Crystal record: Zr2NiBiP (P63/mmc)

This crystal was modelled from Zr2NiAsP (P63/mmc; itself a constructed crystal) by replacing As by Bi.

Method
Structure relaxed by r2SCAN in the program VASP. Relaxed separately: PBEsol (VASP) and the machine-learned potential MACE-MPA-0.

Computing times, on virtual CPUs of a shared Intel Xeon server
Method | k-points | One run
r2SCAN (VASP) | 9×9×2 | not given
r2SCAN (GPAW) | 9×9×2 | 5.7 min on 8 CPUs
PBEsol (VASP) | 9×9×2 | not given
LAK (VASP) | 9×9×2 | not given
MACE-MPA-0 | n/a | under 1 s on 1 CPU
PBEsol+DMFT (w2dynamics) | 10×10×2 | not given
One run is the wall time to compute the 10-atom cell from scratch, at fixed geometry with those k-points, plus any analysis of its bands, orbitals and charges, which differs between methods. DMFT's k-points and times are for primitive cells, which can have fewer atoms, and one run covers its bands and all the iterations of its loop.

The properties listed below are for a state with no moment on Ni. The formation energy's elemental references include orthorhombic P. The density of states is a broadened average over interpolated bands, and can be 20% or more from the value at the Fermi level itself.

Properties
Property | Method and value
Formation energy (eV/atom) | r2SCAN gives −0.866, PBEsol gives −0.864, MACE-MPA-0 gives −0.780
Volume per atom (Å³) | r2SCAN gives 19.05, PBEsol gives 18.63, MACE-MPA-0 gives 19.31
Bulk modulus (GPa) | MACE-MPA-0 gives 109
Density of states at E_F (states/eV per atom) | r2SCAN gives 0.77, PBEsol gives 0.82

It has no band gap in r2SCAN, and the states at the Fermi level are mainly Zr d and Ni d. Dynamical mean-field theory (PBEsol+DMFT in w2dynamics; U = 8.5 eV and J = 0.93 eV on Ni d; a static U of 2 eV on P p) describes the paramagnet at 600 K. Such results depend on U and J, and some true Mott insulators stay metals. The paramagnet is a Fermi liquid. It has a mass enhancement of 1.0 and no large unscreened d moment.

Stability
At 0 K, MACE-MPA-0 finds no imaginary vibration in a supercell of 40 atoms.

Structure
data_Zr2NiBiP
_symmetry_space_group_name_H-M 'P63/mmc'
_symmetry_Int_Tables_number 194
_cell_length_a 3.818
_cell_length_b 3.818
_cell_length_c 15.095
_cell_angle_alpha 90
_cell_angle_beta 90
_cell_angle_gamma 120
loop_
_atom_site_label
_atom_site_fract_x
_atom_site_fract_y
_atom_site_fract_z
P1 0.3333 0.6667 0.25
Ni1 0 0 0.25
Bi1 0 0 0
Zr1 0.6667 0.3333 0.1361